Relaxed surfaces of SrB2O4 (Pbcn)

Miller indices refer to the conventional cell with roughly a = 12.0 Å, b = 4.3 Å, c = 6.6 Å. A slab's termination, or an adsorbate's site, needn't be the most stable one. Unless it was free, the lattice is the bulk crystal's, which may come from another functional.

A (001) slab (16 B, 32 O and 8 Sr atoms), relaxed in r2SCAN:
56
Lattice="4.3435 0 0 0 12.03 0 0 0 27.3319" pbc="T T F"
O 3.253 7.075 7.945
O 1.082 10.97 7.945
B 2.855 8.333 7.966
O 1.461 8.558 8.013
O 3.633 9.487 8.013
B 0.684 9.712 7.966
Sr 1.007 6.099 8.756
Sr 3.179 11.946 8.756
O 3.717 2.536 9.068
O 1.545 3.479 9.068
B 0.75 2.37 9.35
B 2.922 3.645 9.35
O 1.162 1.193 9.79
O 3.334 4.822 9.79
O 1.02 7.114 10.995
O 3.191 10.931 10.995
B 1.426 8.355 11.236
B 3.598 9.69 11.236
O 2.809 8.558 11.391
O 0.638 9.487 11.391
Sr 1.129 0.032 12.017
Sr 3.301 5.983 12.017
O 0.653 2.54 12.789
O 2.825 3.475 12.789
B 3.609 2.335 12.897
B 1.437 3.68 12.897
O 3.199 1.083 13.049
O 1.027 4.932 13.049
O 3.317 7.098 14.282
O 1.145 10.947 14.282
B 2.906 8.35 14.435
B 0.735 9.695 14.435
O 1.519 8.555 14.543
O 3.69 9.49 14.543
Sr 1.043 6.047 15.315
Sr 3.214 11.998 15.315
O 3.706 2.543 15.94
O 1.534 3.472 15.94
B 0.746 2.34 16.096
B 2.917 3.675 16.096
O 1.152 1.099 16.337
O 3.324 4.916 16.337
O 1.01 7.208 17.542
O 3.182 10.837 17.542
B 1.422 8.384 17.981
B 3.594 9.66 17.981
O 2.798 8.551 18.264
O 0.626 9.494 18.264
Sr 1.164 0.084 18.576
Sr 3.336 5.931 18.576
O 0.71 2.543 19.319
O 2.882 3.472 19.319
O 3.262 1.06 19.387
B 3.66 2.318 19.366
B 1.488 3.697 19.366
O 1.09 4.955 19.387

A (310) slab (32 B, 64 O and 16 Sr atoms), relaxed in r2SCAN:
112
Lattice="6.5862 0 0 0 17.7345 0 0 0 27.1351" pbc="T T F"
O 2.116 3.948 7.669
O 1.178 12.815 7.669
Sr 1.435 1.816 8.563
Sr 1.858 10.684 8.563
O 4.504 6.827 8.666
O 5.376 15.695 8.666
B 2.231 4.587 8.788
B 3.124 7.037 8.796
B 1.062 13.455 8.788
B 0.169 15.904 8.796
O 2.282 5.972 9.041
O 2.682 8.295 8.971
O 1.011 14.84 9.041
O 0.611 17.162 8.971
O 5.262 4.641 9.192
O 4.617 13.509 9.192
O 5.828 2.331 9.374
O 4.051 11.198 9.374
B 5.26 5.975 9.512
B 4.619 14.842 9.512
B 5.534 3.502 9.93
B 4.346 12.37 9.93
O 2.15 3.787 9.993
O 1.143 12.655 9.993
Sr 5.015 0.119 10.075
Sr 4.864 8.986 10.075
O 2.706 0.948 10.558
O 5.876 6.561 10.553
O 0.587 9.815 10.558
O 4.003 15.428 10.553
O 5.449 3.693 11.331
B 2.417 3.971 11.322
Sr 1.519 7.279 11.306
O 4.43 12.56 11.331
B 0.876 12.838 11.322
Sr 1.774 16.146 11.306
B 2.541 1.467 11.775
B 0.752 10.334 11.775
O 2.64 5.113 11.968
O 0.654 13.98 11.968
O 5.682 1.481 12.138
O 2.369 2.796 12.118
O 4.197 10.348 12.138
O 0.924 11.663 12.118
O 3.785 8.064 12.255
O 6.094 16.931 12.255
B 5.738 2.849 12.407
B 4.141 11.716 12.407
O 2.513 0.551 12.844
Sr 4.895 5.788 12.826
O 0.78 9.418 12.844
Sr 4.985 14.655 12.826
B 5.891 0.332 12.919
B 3.989 9.199 12.919
O 6.01 3.399 13.584
O 0.576 6.539 13.551
O 3.869 12.266 13.584
O 2.717 15.406 13.551
B 2.598 0.739 14.217
B 0.695 9.606 14.217
O 5.806 0.52 14.291
Sr 1.692 4.15 14.309
O 4.073 9.387 14.291
Sr 1.601 13.017 14.309
B 0.848 7.089 14.728
B 2.445 15.956 14.728
O 2.801 1.874 14.88
O 0.492 10.741 14.88
O 4.218 7.142 15.017
O 0.904 8.457 14.997
O 5.662 16.009 15.017
O 2.389 17.324 14.997
O 3.947 4.825 15.167
O 5.933 13.693 15.167
B 4.045 8.471 15.36
B 5.835 17.338 15.36
Sr 5.067 2.659 15.829
B 4.169 5.967 15.813
O 1.137 6.245 15.804
Sr 4.813 11.526 15.829
B 5.71 14.834 15.813
O 2.156 15.112 15.804
O 5.999 0.123 16.577
O 0.71 3.377 16.582
O 3.88 8.99 16.577
O 2.583 12.244 16.582
Sr 1.722 0.951 17.06
O 4.436 6.151 17.142
Sr 1.571 9.819 17.06
O 5.443 15.018 17.142
B 1.052 6.436 17.205
B 2.241 15.303 17.205
B 1.326 3.963 17.623
B 1.967 12.83 17.623
O 0.758 7.607 17.761
O 2.535 16.474 17.761
O 1.324 5.297 17.943
O 1.969 14.164 17.943
O 4.304 3.965 18.094
O 5.575 12.833 18.094
O 3.904 1.643 18.164
O 5.975 10.511 18.164
B 3.463 2.901 18.339
B 4.355 5.351 18.347
B 6.417 11.768 18.339
B 5.524 14.218 18.347
O 2.083 3.111 18.469
O 1.211 11.978 18.469
Sr 5.151 8.121 18.573
Sr 4.728 16.989 18.573
O 4.471 5.99 19.466
O 5.409 14.858 19.466

A (110) slab (24 B, 48 O and 12 Sr atoms), relaxed in r2SCAN:
84
Lattice="6.5862 0 0 0 12.7901 0 0 0 26.546" pbc="T T F"
O 0.456 4.256 7.89
O 2.837 10.651 7.89
O 5.307 2.613 8.003
O 4.572 9.008 8.003
B 0.066 3.037 8.183
B 3.227 9.432 8.183
Sr 4.947 5.367 8.275
Sr 4.932 11.762 8.275
O 2.779 6.248 8.608
O 0.514 12.643 8.608
O 0.919 2.217 8.922
O 2.375 8.612 8.922
B 4.469 2.455 9.122
B 5.41 8.85 9.122
B 0.814 0.9 9.34
B 2.479 7.295 9.34
O 4.194 1.123 9.433
O 5.685 7.518 9.433
O 4.013 3.511 9.788
O 5.867 9.906 9.788
Sr 1.707 4.48 10.184
Sr 1.586 10.875 10.184
O 6.002 5.557 10.646
O 3.877 11.952 10.646
B 4.034 0.479 10.677
O 1.116 0.671 10.705
B 5.845 6.874 10.677
O 2.177 7.066 10.705
O 4.166 1.305 11.786
B 0.882 1.471 11.807
O 0.618 2.773 11.825
O 5.713 7.7 11.786
B 2.411 7.866 11.807
O 2.675 9.168 11.825
Sr 4.962 3.84 12.217
Sr 4.918 10.235 12.217
O 2.687 4.849 12.56
O 0.606 11.244 12.56
O 0.978 0.816 13.052
O 2.316 7.211 13.052
B 4.094 1.017 13.166
B 5.786 7.412 13.166
B 2.493 5.873 13.38
B 0.801 12.268 13.38
O 5.609 6.074 13.494
O 4.271 12.469 13.494
O 3.899 2.04 13.986
O 5.98 8.435 13.986
Sr 1.625 3.05 14.329
Sr 1.668 9.445 14.329
O 5.968 4.117 14.721
B 5.704 5.419 14.739
O 3.911 10.512 14.721
B 4.175 11.814 14.739
O 2.42 5.585 14.76
O 0.873 11.98 14.76
O 5.47 6.219 15.841
O 4.409 12.614 15.841
B 0.741 0.015 15.869
O 0.584 1.333 15.9
B 2.552 6.41 15.869
O 2.709 7.728 15.9
Sr 4.879 2.41 16.362
Sr 5.001 8.805 16.362
O 2.574 3.379 16.758
O 0.72 9.774 16.758
O 2.392 5.767 17.113
O 0.901 12.162 17.113
B 5.772 5.99 17.206
B 4.107 12.385 17.206
B 2.117 4.435 17.424
B 1.176 10.83 17.424
O 5.668 4.673 17.624
O 4.212 11.068 17.624
O 3.807 0.642 17.938
O 6.072 7.037 17.938
Sr 1.639 1.523 18.271
Sr 1.654 7.918 18.271
B 6.52 3.853 18.363
B 3.36 10.248 18.363
O 1.279 4.276 18.543
O 2.014 10.672 18.543
O 6.13 2.634 18.656
O 3.749 9.029 18.656

A (101) slab (16 B, 32 O and 8 Sr atoms), relaxed in r2SCAN:
56
Lattice="4.3435 0 0 0 13.7149 0 0 0 26.9923" pbc="T T F"
O 1.593 8.628 7.769
B 2.929 8.938 8.03
O 3.758 7.801 8.155
O 3.338 10.177 8.2
B 0.777 7.844 8.524
O 1.149 4.173 8.959
Sr 3.218 5.519 9.189
Sr 3.34 12.117 9.347
O 1.151 7.049 9.548
B 0.751 3.121 9.627
O 3.702 2.958 9.835
B 2.917 1.875 10.17
O 1.531 2.112 10.217
O 3.328 0.645 10.488
O 1.088 11.91 10.558
B 1.48 10.789 11.181
O 2.866 10.646 11.328
O 3.205 5.635 11.673
O 0.693 9.772 11.666
B 3.649 9.611 11.837
Sr 1.026 0.292 12.032
Sr 1.147 7.125 11.996
B 3.617 4.651 12.455
O 3.229 8.524 12.451
O 0.66 4.536 12.677
B 1.445 3.484 13.121
O 2.833 3.719 13.136
O 3.307 13.521 13.438
O 1.036 2.293 13.554
O 1.51 12.095 13.856
B 2.898 12.33 13.872
O 3.684 11.278 14.315
O 1.114 7.29 14.541
B 0.727 11.163 14.537
Sr 3.318 1.807 14.96
Sr 3.196 8.69 14.996
B 0.695 6.203 15.155
O 3.651 6.042 15.326
O 1.138 10.179 15.32
O 1.478 5.168 15.665
B 2.863 5.025 15.811
O 3.255 3.904 16.435
O 1.016 1.454 16.504
B 1.427 0.225 16.822
O 2.812 13.703 16.775
O 0.642 12.856 17.158
O 3.192 8.766 17.444
B 3.593 12.693 17.365
Sr 1.003 3.698 17.645
Sr 1.125 10.295 17.804
O 3.195 11.641 18.033
B 3.566 7.97 18.468
O 1.006 5.637 18.793
O 0.586 8.013 18.837
B 1.415 6.876 18.962
O 2.751 7.187 19.223
